Relaxed structures: CoNb on amorphous HfSiO4

The learned potential PET-MAD made the oxide and the electrode by melting and quenching. DFT then relaxed the atoms toward forces of 0.1 eV/Å.

A periodic stack of oxide and electrode (Co42Hf19Nb41O76Si19), relaxed in r2SCAN:
197
Lattice="10.5 0 0 0 10.5 0 0 0 26.98" pbc="T T T"
O 7.376 7.557 0.177
O 6.865 2.853 0.353
O 0.898 1.422 0.469
Si 9.938 2.217 0.53
O 1.994 9.46 0.59
O 5.709 9.62 0.684
Hf 5.791 1.344 1.181
Hf 10.343 8.665 1.182
Si 7.029 8.755 1.221
O 4.114 7.06 1.341
O 8.48 9.507 1.306
O 0.514 6.82 1.377
O 3.562 4.371 1.503
O 6.1 5.341 1.602
O 3.774 1.405 1.676
O 8.976 5.142 1.872
Si 4.524 5.609 1.911
O 9.273 2.367 1.986
Hf 2.062 0.337 2.164
Hf 7.412 3.991 2.25
O 7.046 0.786 2.506
Si 10.068 6.119 2.505
O 0.168 10.173 2.519
O 5.658 2.855 2.62
O 6.729 8.141 2.697
O 9.287 7.55 2.906
Hf 3.793 3.032 3.016
O 2.882 9.332 3.08
Hf 8.895 0.527 3.216
O 4.282 5.409 3.566
O 2.114 1.671 3.716
O 0.315 5.58 3.813
Si 7.953 8.054 3.777
O 7.385 4.459 4.214
O 8.34 9.488 4.331
Si 2.921 8.828 4.63
O 9.643 1.457 4.773
O 4.131 2.379 4.934
O 7.67 6.977 4.915
O 4.165 7.782 4.854
Si 4.193 6.161 5.043
O 1.596 8.01 5.05
Si 2.911 1.371 5.179
Si 7.104 5.531 5.386
O 3.17 10.275 5.398
Hf 0.948 6.165 5.603
O 2.858 5.606 5.757
O 5.544 5.711 5.794
O 1.917 1.866 6.368
Hf 10.349 2.146 6.414
O 10.41 4.289 6.462
O 7.795 5.299 6.865
O 10.292 6.93 6.994
O 8.543 2.867 7.099
Si 9.086 4.444 7.551
Co 2.876 7.68 8.167
Co 6.373 0.319 8.317
Nb 2.358 1.373 8.42
Co 1.545 9.387 8.713
Co 10.467 0.714 8.825
Nb 8.324 2.057 8.936
Nb 10.494 6.756 8.896
Co 2.827 5.545 8.997
Nb 8.627 9.426 9.024
Nb 6.901 5.919 9.084
Nb 4.103 9.843 9.123
Co 5.006 2.134 9.168
Co 4.733 7.177 9.479
Co 2.731 3.314 9.632
Co 9.089 4.523 9.797
Co 6.489 8.733 9.781
Co 0.937 4.871 10.074
Co 6.727 3.491 10.152
Co 8.423 7.136 10.298
Nb 0.363 2.458 10.45
Co 10.45 8.62 10.414
Nb 4.681 4.757 10.521
Nb 6.598 0.623 10.748
Nb 2.448 7.292 10.729
Co 9.252 0.391 10.914
Nb 1.682 10.277 11.024
Nb 3.726 1.646 11.29
Co 4.24 9.352 11.336
Co 8.459 2.572 11.573
Nb 5.875 7.339 11.807
Nb 7.742 5.009 11.933
Nb 10.251 6.417 11.921
Nb 2.292 4.428 11.954
Nb 8.432 8.958 12.088
Co 10.338 3.89 12.462
Nb 5.856 2.99 12.631
Co 0.583 8.73 12.809
Co 1.898 2.204 12.87
Co 4.28 5.777 12.92
Co 7.817 0.837 13.131
Nb 10.401 0.879 13.15
Nb 5.486 10.47 13.242
Nb 3.564 8.195 13.447
Co 2.648 10.387 13.35
Co 7.761 7.028 13.505
Co 3.905 1.657 14.113
Nb 1.582 6.207 14.078
Nb 8.377 3.001 14.218
Co 9.336 5.315 14.172
Co 8.963 9.602 14.383
Nb 3.52 3.978 14.504
Nb 6.178 5.268 14.484
Co 9.803 7.581 14.585
Nb 0.694 3.489 14.826
Nb 6.18 8.283 14.98
Co 1.693 1.159 15.132
Nb 1.347 9.06 15.207
Co 7.045 0.009 15.376
Nb 5.903 2.249 15.45
Co 8.124 6.211 15.936
Nb 3.575 6.92 15.948
Nb 4.072 10.145 15.928
Nb 9.751 0.752 15.995
Co 9.409 4.183 16.502
Nb 0.167 6.415 16.586
Co 7.063 4.262 16.695
Co 4.607 4.42 16.744
Nb 3.153 2.205 16.804
Co 8.098 2.256 17.036
Co 5.99 6.491 16.962
Nb 8.127 8.368 16.983
Nb 2.066 4.682 17.06
Co 0.01 8.818 17.219
Co 1.608 0.289 17.478
Nb 6.812 0.225 17.737
Nb 0.284 2.492 17.735
Co 5.157 8.488 17.656
Co 5.526 2.327 17.834
Nb 2.476 8.649 17.937
Co 4.153 0.35 18.396
Co 3.864 6.161 18.37
Nb 9.812 10.428 18.739
Nb 5.934 4.644 18.77
Si 7.339 7.692 19.446
O 7.918 0.15 19.593
O 6.871 6.144 19.89
O 6.066 8.42 20.477
O 3.088 6.673 20.748
O 8.527 7.774 20.652
O 4.675 0.728 20.782
Hf 6.524 0.021 20.924
O 5.559 4.319 20.92
Hf 5.106 6.561 20.948
O 10.301 9.735 20.917
O 0.55 7.201 21.217
Si 9.844 8.222 21.341
O 7.132 2.013 21.662
Si 1.835 6.345 21.713
O 2.398 0.045 21.8
O 1.437 4.796 21.854
Si 3.663 1.03 21.983
Si 6.473 3.538 21.986
O 3.131 2.53 22.126
O 0.194 1.969 22.176
O 7.965 4.253 22.227
O 7.446 9.794 22.527
Hf 0.662 0.032 22.568
Hf 8.91 2.664 22.789
O 4.874 6.387 22.907
O 9.667 8.526 23.045
Hf 1.74 3.395 23.196
O 2.092 6.869 23.268
O 4.464 0.638 23.391
O 5.798 3.398 23.443
Si 8.093 8.874 23.643
O 7.514 7.448 24.034
O 10.145 3.744 24.066
O 1.471 9.45 24.11
O 2.753 4.468 24.439
O 10.238 0.769 24.474
O 7.924 1.966 24.48
Hf 3.804 6.122 24.506
O 2.378 1.623 24.7
Hf 0.871 7.583 24.796
Si 3.918 1.012 24.865
O 8.118 9.805 24.986
Si 8.78 0.756 25.193
O 10.25 6.031 25.346
Hf 6.317 3.32 25.358
Si 9.631 4.554 25.412
O 7.983 4.73 25.42
O 5.361 5.069 25.554
Hf 6.8 6.559 25.626
O 5.051 7.598 25.576
Hf 1.408 0.066 25.826
O 5.01 1.791 25.787
O 2.538 7.329 25.803
O 3.509 10.213 25.777
O 0.024 8.919 26.155
O 8.974 1.136 26.723
O 10.054 3.597 26.658
Hf 3.892 8.45 26.97

A periodic stack of oxide and electrode (Co42Hf19Nb41O76Si19), relaxed in r2SCAN:
197
Lattice="10.5 0 0 0 10.5 0 0 0 26.7384" pbc="T T T"
O 8.805 0.535 0.136
O 5.185 0.452 0.159
O 1.748 7.139 0.224
O 2.565 10.061 0.251
O 3.791 4.984 0.465
O 3.445 2.351 0.725
O 7.494 8.392 0.727
Hf 5.699 9.052 0.761
Si 2.718 3.853 0.875
Hf 1.185 8.937 1.022
O 9.848 2.647 1.255
Hf 8.613 6.917 1.299
Si 9.537 1.077 1.468
Hf 5.215 1.823 1.747
O 6.374 3.356 1.671
O 9.606 5.04 1.662
O 0.356 0.227 1.878
O 7.027 5.95 2.049
O 4.637 8.269 2.213
O 6.279 0.208 2.432
O 2.299 4.013 2.43
O 9.949 8.043 2.413
Si 6.606 4.578 2.762
O 8.656 1.136 2.862
O 2.295 9.277 2.975
Hf 9.614 3.684 3.065
O 4.399 2.156 3.512
Si 3.711 8.536 3.461
Si 7.444 0.209 3.585
O 7.844 4.056 3.704
O 5.258 4.655 3.678
O 7.936 9.164 3.702
O 0.887 2.33 3.82
Hf 1.216 0.285 3.92
Si 1.743 3.766 3.914
Si 9.397 8.478 3.941
O 0.467 4.731 4.218
O 3.308 7.178 4.261
Si 4.518 3.453 4.494
O 4.447 9.568 4.485
O 10.323 9.658 4.553
O 9.333 7.173 4.845
O 2.984 3.86 4.924
O 7.086 0.897 4.972
O 2.357 0.199 5.484
O 5.314 3.137 5.858
Si 3.279 6.937 5.874
Si 3.7 9.911 5.896
Hf 10.26 6.08 6.256
O 1.781 6.474 6.313
O 4.512 6.122 6.507
O 3.475 8.438 6.568
Hf 6.242 1.441 6.738
O 9.731 4.267 6.763
O 4.586 0.259 6.925
Nb 5.412 4.398 7.637
Co 0.605 4.075 8.228
Nb 8.632 4.487 8.492
Nb 4.68 7.202 8.508
Nb 1.711 6.658 8.58
Co 6.936 2.937 8.711
Co 8.616 9.035 8.678
Co 7.181 6.83 8.826
Co 9.617 6.802 8.787
Co 7.481 0.643 8.869
Nb 4.295 10.287 9.14
Co 4.514 2.635 9.187
Co 3.704 4.92 9.266
Co 0.378 8.841 9.294
Nb 2.104 2.387 9.464
Co 6.43 9.206 9.498
Nb 9.866 0.923 9.79
Co 2.91 8.317 9.784
Co 1.651 0.007 10.127
Co 1.386 4.937 10.196
Co 10.247 3.245 10.402
Nb 6.13 5.117 10.453
Nb 6.173 1.712 10.749
Co 8.012 3.442 10.88
Co 9.4 5.459 10.925
Co 5.323 7.565 10.934
Co 3.678 1.036 11.023
Nb 8.13 7.831 10.986
Nb 0.611 7.353 11.232
Co 7.983 10.388 11.18
Nb 3.281 6.268 11.391
Nb 3.672 3.541 11.504
Co 10.312 9.783 11.852
Nb 2.783 9.242 11.973
Nb 5.682 9.634 12.079
Nb 1.36 1.433 12.301
Nb 9.061 1.91 12.548
Nb 0.805 4.511 12.566
Co 5.424 5.733 12.768
Nb 6.189 3.293 13.07
Nb 8.094 4.952 13.123
Co 6.85 7.553 13.07
Nb 4.165 1.398 13.346
Co 6.781 0.94 13.359
Co 1.934 6.767 13.452
Nb 9.583 6.969 13.526
Nb 8.388 9.6 13.704
Nb 4.154 7.779 13.919
Nb 3.564 4.566 14.027
Nb 0.854 8.949 14.088
Co 10.296 0.719 14.403
Co 9.903 3.438 14.487
Nb 1.772 2.554 14.959
Co 6.146 4.729 15.108
Nb 6.005 10.182 15.35
Nb 2.944 10.318 15.291
Nb 7.867 2.194 15.386
Nb 1.065 5.542 15.411
Nb 6.942 7.222 15.495
Co 9.833 7.758 15.817
Nb 4.724 2.385 15.87
Co 2.062 7.768 15.961
Nb 8.926 5.245 16.231
Nb 3.981 6.019 16.349
Co 4.532 8.432 16.372
Co 10.264 1.529 16.503
Co 0.798 9.792 16.614
Nb 8.678 9.807 16.658
Co 2.848 3.751 16.968
Co 0.496 3.744 17.099
Co 4.322 0.23 17.432
Nb 6.473 4.361 17.366
Nb 2.125 1.335 17.624
Co 8.71 2.896 17.565
Co 8.113 7.356 17.638
Nb 6.687 1.252 17.725
Co 6.315 9.187 17.739
Co 1.83 5.771 17.784
Co 5.832 6.864 17.887
Nb 2.638 8.833 17.999
Nb 0.176 7.527 18.075
Co 4.545 2.703 18.346
Co 4.23 5.084 18.531
O 0.754 1.03 19.535
O 1.05 8.95 19.794
O 10.395 3.705 20.166
O 7.937 4.816 20.204
O 10.128 6.447 20.211
Si 0.722 2.388 20.534
O 5 2.581 20.46
Si 9.458 4.996 20.626
O 2.304 2.654 20.714
Si 0.435 10.317 20.661
Hf 6.095 4.293 20.77
O 9.516 9.498 20.996
Si 3.725 2.166 21.348
Hf 0.75 7.666 21.418
O 4.786 5.586 21.477
O 3.692 0.591 21.698
O 10.493 1.411 21.677
O 2.758 7.962 21.687
O 1.275 9.947 22.077
O 9.562 4.97 22.27
O 1.507 5.788 22.257
O 6.759 3.871 22.637
O 3.86 3.073 22.688
Hf 3.494 6.367 22.656
Hf 8.585 9.246 22.696
O 6.979 10.457 22.686
O 7.405 7.666 22.804
Hf 3.243 9.622 22.882
O 0.972 3.27 23.014
Si 0.459 4.778 23.062
O 10.215 7.918 23.219
O 4.739 8.002 23.281
Hf 0.76 1.384 23.667
Si 6.232 7.687 23.915
O 9.48 0.053 24.102
Si 6.346 0.064 24.156
O 4.727 0.222 24.236
Si 3.664 3.426 24.237
O 2.164 0.019 24.343
O 3.427 5.052 24.322
O 2.337 7.404 24.399
Hf 6.63 4.27 24.499
O 0.281 5.261 24.598
O 6.142 6.227 24.621
O 2.544 2.407 24.832
O 6.652 9.052 24.821
O 7.263 1.181 24.951
O 5.043 3.154 25.049
Hf 0.393 7.373 25.095
O 10.034 2.147 25.171
Si 8.853 1.005 25.313
O 8.155 3.933 25.629
Hf 3.458 0.838 25.851
Hf 3.382 6.527 26.011
O 10.497 8.936 26.221
O 9.457 6.388 26.307
O 4.662 7.924 26.267
Hf 9.948 4.301 26.423
O 1.408 4.013 26.72

A periodic stack of oxide and electrode (Co42Hf19Nb41O76Si19), relaxed in r2SCAN:
197
Lattice="10.5 0 0 0 10.5 0 0 0 26.3646" pbc="T T T"
Hf 1.095 2.39 0.434
O 3.497 5.485 0.529
Hf 10.162 6.239 0.668
Si 2.04 8.983 0.729
O 9.679 2.122 0.784
O 1.145 7.642 0.772
O 8.044 9.811 0.826
O 5.557 7.238 1.346
Si 5.076 8.794 1.333
O 1.262 10.268 1.449
O 8.737 7.178 1.46
O 3.471 8.787 1.51
O 2.195 2.616 2.094
O 7.551 3.008 2.121
Hf 4.473 5.84 2.135
O 0.034 5.018 2.235
O 4.731 3.635 2.461
Hf 8.145 8.736 2.547
O 5.945 9.414 2.549
Si 3.505 2.546 2.96
Si 6.316 3.534 3.043
Si 0.645 10.179 2.994
O 4.319 1.182 3.053
O 9.988 9.091 3.085
O 6.392 5.171 3.261
O 0.032 1.12 3.401
O 3.259 6.495 3.502
O 7.776 0.186 3.729
Hf 8.753 1.857 3.74
Si 10.378 5.208 3.816
O 1.895 9.717 3.907
O 7.461 7.51 4.012
Hf 5.714 0.252 4.093
O 6.473 2.536 4.292
O 8.811 5.181 4.252
O 0.69 6.532 4.307
Si 7.384 5.987 4.434
O 3.139 3.022 4.484
O 0.57 3.918 4.589
Si 2.245 6.596 4.768
O 4.414 9.413 4.788
Si 2.859 9.431 5.162
Si 1.983 3.798 5.379
O 8.824 2.144 5.662
O 2.52 5.292 5.689
O 2.509 7.899 5.722
O 6.678 5.651 5.811
O 5.727 0.797 6.114
O 2.578 0.068 6.282
Hf 3.916 1.824 6.683
O 2.051 2.891 6.698
Hf 7.082 2.469 6.769
O 5.209 3.386 6.918
Co 9.776 1.586 7.364
Nb 6.012 5.462 7.722
Nb 5.573 9.894 7.956
Nb 2.913 7.481 8.327
Nb 2.123 10.216 8.374
Co 9.298 5.581 8.552
Nb 9.2 10.055 8.648
Co 4.119 0.959 8.903
Co 7.248 1.449 8.947
Nb 1.964 2.956 8.859
Co 7.394 4.108 8.943
Co 10.471 7.709 8.95
Co 3.789 5.451 9.105
Co 5.385 7.427 9.178
Nb 4.964 3.174 9.301
Nb 9.495 2.717 9.458
Co 7.065 9.506 9.725
Co 0.51 0.694 9.764
Nb 1.165 5.654 9.798
Nb 7.921 7.351 9.79
Co 4.043 9.257 9.927
Nb 5.848 5.448 10.847
Nb 1.54 8.563 10.754
Nb 5.849 0.633 10.931
Co 8.583 0.814 10.92
Co 3.557 6.965 10.938
Co 1.058 2.786 11.031
Co 7.15 2.899 10.997
Nb 8.621 5.09 11.05
Co 9.709 9.309 10.953
Nb 3.168 1.221 11.21
Nb 3.041 4.355 11.376
Co 5.525 8.231 11.606
Co 0.282 4.794 11.913
Co 9.793 7.185 12.008
Nb 0.89 0.546 12.237
Nb 9.372 2.696 12.441
Nb 7.78 9.131 12.386
Nb 4.982 2.977 12.584
Co 7.37 6.654 12.75
Nb 1.776 6.456 12.857
Co 7.31 1.379 13.006
Nb 3.376 9.018 12.986
Nb 4.716 6.133 13.224
Co 5.34 0.076 13.256
Co 9.359 0.145 13.534
Nb 7.052 4.099 13.509
Nb 1.19 3.451 13.884
Nb 0.575 8.627 13.853
Nb 9.392 5.427 14.021
Nb 3.327 1.392 14.303
Co 3.047 4.65 14.395
Nb 5.983 8.436 14.386
Co 8.725 8.012 14.51
Co 0.86 1.12 14.677
Co 7.53 10.247 14.983
Nb 6.081 1.662 15.194
Nb 8.938 2.163 15.188
Co 1.103 6.003 15.329
Nb 3.372 7.285 15.411
Nb 6.729 6.14 15.525
Co 4.452 9.906 15.597
Co 9.916 10.067 15.849
Nb 4.77 3.93 15.911
Nb 2.16 9.948 16.097
Co 2.257 2.792 16.165
Co 10.421 4.006 16.274
Co 7.783 4.164 16.255
Co 0.484 7.969 16.28
Co 9.32 6.311 16.367
Nb 8.156 8.565 16.838
Co 4.013 1.552 16.937
Co 5.621 8.014 16.859
Nb 2.194 4.994 17.128
Co 8.155 0.667 17.173
Nb 0.298 1.71 17.184
Co 4.732 5.892 17.312
Co 6.381 2.282 17.472
Nb 5.904 10.286 17.628
Co 8.658 2.809 18.02
Co 7.27 6.416 18.009
Nb 9.455 5.046 18.331
Nb 6.363 4.304 18.508
O 1.389 5.579 19.012
O 0.459 8.229 19.67
O 5.886 9.857 19.944
Si 0.744 6.683 19.988
O 8.662 9.509 20.146
O 3.156 0.183 20.214
O 9.863 5.866 20.364
O 6.145 4.544 20.608
O 0.531 0.127 20.684
O 1.847 2.512 20.681
Si 7.203 9.066 20.656
Si 10.18 9.244 20.706
Hf 7.867 5.561 20.837
Si 4.41 9.813 20.784
O 4.084 8.249 20.89
Si 1.91 0.926 20.961
O 7.059 7.474 20.966
O 1.595 6.582 21.4
Hf 1.474 4.259 21.637
O 3.356 4.888 21.613
O 8.53 3.984 22.101
O 10.077 8.477 22.138
O 4.668 0 22.232
O 7.004 9.482 22.244
Hf 5.094 4.214 22.293
O 8.211 1.194 22.354
Hf 3.552 7.037 22.367
O 0.027 2.414 22.591
O 5.965 2.521 22.59
O 2.113 0.829 22.665
Si 8.892 2.549 22.739
O 5.349 6.124 22.835
O 0.212 5.24 22.959
O 2.215 8.602 22.967
O 7.936 6.23 23.124
Hf 6.418 0.771 23.193
Hf 0.675 7.269 23.324
Hf 6.619 7.736 23.253
O 2.121 3.39 23.42
Si 1.298 1.989 23.538
O 4.678 8.347 23.721
O 2.462 6.267 23.996
Hf 3.407 9.89 23.966
Hf 9.094 5.053 24.145
O 8.685 2.965 24.341
O 4.551 3.933 24.36
O 4.604 1.116 24.519
O 10.094 6.71 24.94
O 7.359 8.544 24.861
O 1.02 1.447 24.987
O 7.289 0.67 25.063
Si 4.652 2.553 25.318
Hf 2.763 4.718 25.256
O 2.441 9.473 25.607
Si 7.121 9.773 25.902
O 3.201 2.742 26.032
O 0.953 4.249 26.019
O 8.625 4.756 26.141
O 5.989 2.759 26.188
Hf 8.029 2.833 26.348
O 5.526 9.582 26.349

A periodic stack of oxide and electrode (Co42Hf19Nb41O76Si19), relaxed in r2SCAN:
197
Lattice="10.5 0 0 0 10.5 0 0 0 26.6915" pbc="T T T"
O 8.953 6.566 0.294
Si 9.952 1.693 0.439
O 3.04 3.304 0.37
O 10.23 0.097 0.54
O 5.699 2.337 0.544
O 0.825 4.692 0.462
O 2.68 10.096 0.629
Hf 3.934 1.457 0.809
Si 7.24 2.608 0.9
O 7.535 4.19 0.894
Hf 0.206 6.479 1.042
O 6.318 7.344 1.108
O 8.727 8.811 1.535
O 0.852 8.521 1.721
O 2.586 5.686 1.769
Si 10.048 9.641 1.839
O 10.286 2.399 1.902
Hf 7.776 5.857 1.905
Hf 1.637 3.489 2.02
O 3.676 8.15 1.979
Si 2.432 9.142 1.956
O 5.065 0.281 2.079
O 7.48 1.689 2.311
O 2.563 1.8 2.407
O 9.757 5.837 2.726
Si 6.18 0.956 3.045
Hf 5.324 8.103 3.122
O 10.07 10.473 3.175
Si 3.24 5.645 3.316
O 7.142 4.701 3.354
O 2.25 9.726 3.432
O 3.144 4.028 3.5
O 4.709 6.257 3.471
O 7.354 7.374 3.495
O 6.697 10.059 3.807
Hf 9.755 1.874 3.962
O 0.68 3.622 4.002
O 5.695 2.028 4.102
O 2.036 6.323 4.181
Hf 0.258 5.685 4.684
O 9.908 7.829 4.745
O 4.375 8.762 4.68
Hf 2.542 2.394 4.828
Si 7.631 4.514 4.838
Si 8.319 7.457 4.798
O 8.575 3.211 4.942
Si 3.041 9.647 4.873
O 8.703 0.431 5.222
O 3.425 0.678 5.166
O 0.719 1.22 5.186
O 8.514 5.874 5.275
Si 7.292 10.153 5.358
O 7.566 8.572 5.746
Hf 10.489 9.763 5.825
O 6.404 4.469 5.874
O 1.951 9.052 5.945
O 3.937 3.181 5.988
Hf 5.787 2.487 6.098
O 6.231 0.394 6.292
O 0.428 5.327 6.576
Co 1.268 1.27 7.265
Nb 0.66 3.601 7.704
Co 8.677 8.819 7.811
Nb 3.412 2.643 7.941
Nb 6.258 5.284 7.865
Nb 5.517 0.506 8.331
Co 1.641 5.918 8.272
Co 6.67 7.708 8.332
Nb 1.94 8.67 8.261
Nb 9.558 6.668 8.541
Co 6.314 2.867 8.621
Nb 10.394 10.252 8.787
Nb 8.817 2.158 8.902
Nb 4.043 6.76 8.948
Co 2.948 0.096 9.141
Co 8.076 4.621 9.153
Co 5.017 8.919 9.512
Co 10.435 4.277 9.693
Co 4.328 2.234 10.018
Nb 2.817 4.345 9.993
Nb 7.375 9.795 9.952
Nb 1.4 1.773 10.078
Co 5.546 4.487 10.172
Co 9.662 8.419 10.275
Nb 6.971 6.675 10.515
Co 6.527 1.668 10.573
Nb 1.275 6.695 10.633
Co 3.175 8.546 10.822
Co 9.31 6.042 10.93
Nb 7.908 3.573 11.341
Nb 9.252 0.844 11.357
Nb 4.101 0.32 11.501
Nb 1.173 9.616 11.561
Nb 4.323 6.448 11.668
Co 5.653 8.754 11.817
Co 2.701 2.427 11.906
Nb 0.341 3.885 11.961
Nb 4.892 3.277 12.433
Co 2.507 4.951 12.406
Nb 8.205 8.605 12.39
Co 6.338 5.093 12.588
Co 10.386 7.559 12.638
Nb 6.663 0.602 12.697
Co 0.593 1.444 12.795
Co 2.299 7.432 12.909
Nb 8.614 5.594 13.292
Co 6.322 7.235 13.513
Co 2.526 0.526 13.678
Nb 4.14 8.813 13.858
Co 9.901 3.096 14.117
Co 0.747 9.218 14.125
Nb 9.129 0.335 14.203
Nb 7.388 3.02 14.203
Nb 2.307 3.193 14.178
Nb 0.789 5.776 14.271
Nb 4.115 5.845 14.415
Co 6.711 9.437 14.533
Nb 4.702 1.163 14.608
Co 6.651 5.405 15.036
Nb 8.816 7.739 15.128
Co 0.789 1.323 15.349
Co 4.767 3.53 15.25
Co 2.299 7.527 15.332
Co 9.041 4.81 15.721
Co 7.13 1.046 15.759
Co 5.943 7.531 15.911
Co 0.748 3.732 16.033
Nb 2.438 10.076 16.02
Co 2.802 5.076 16.297
Co 0.461 8.235 16.336
Co 4.966 9.956 16.384
Co 9.883 10.238 16.445
Nb 9.211 2.37 16.545
Co 6.974 3.547 16.588
Nb 2.882 2.543 16.773
Nb 3.956 7.613 16.945
Nb 7.437 9.355 16.887
Nb 0.419 5.918 16.966
Nb 7.696 6.185 17.154
Nb 4.983 4.747 17.322
Nb 5.619 1.769 17.572
Co 9.308 7.941 17.855
Co 4.078 3.118 18.757
O 9.772 8.184 19.73
O 7.49 9.55 20.176
O 5.834 1.065 20.269
O 4.025 3.024 20.628
Si 8.939 9.216 20.74
O 10.219 5.7 20.967
Si 10.347 7.267 21.022
O 5.037 9.15 21.122
Si 6.272 10.199 21.052
Si 5.388 2.338 21.206
O 9.851 10.356 21.342
O 0.904 2.942 21.386
O 6.627 3.324 21.481
O 1.098 8.046 21.603
O 2.368 0.457 21.892
O 8.989 7.939 21.896
Hf 2.644 2.405 22.066
O 2.434 4.802 22.266
Hf 0.352 4.476 22.448
O 3.863 7.104 22.366
O 6.801 0.024 22.541
Si 4.944 8.306 22.51
Hf 0.922 9.908 22.51
O 4.784 1.867 22.671
O 6.385 7.659 22.787
Si 3.555 5.662 23.019
Hf 6.626 3.928 23.34
O 4.87 4.858 23.439
O 8.111 5.204 23.365
Hf 8.07 7.132 23.608
O 0.252 6.29 23.734
O 4.498 9.368 23.694
O 10.045 3.241 23.813
O 0.444 0.633 24.015
O 2.077 2.728 23.992
O 1.758 8.618 24.185
Hf 5.918 0.657 24.26
Si 0.597 2.187 24.446
O 6.765 2.397 24.498
O 2.768 6.048 24.458
Si 1.386 7.055 24.539
O 9.07 8.356 24.836
O 6.777 7.087 25.371
Hf 3.289 9.437 25.363
O 4.156 0.724 25.526
O 6.822 10.023 25.643
O 0.532 2.229 26.079
O 4.363 8.017 26.055
O 1.463 7.029 26.17
Si 5.513 6.941 26.396
Hf 7.931 8.587 26.365
Hf 2.858 5.166 26.47
O 4.803 5.517 26.51
O 8.435 1.959 26.686
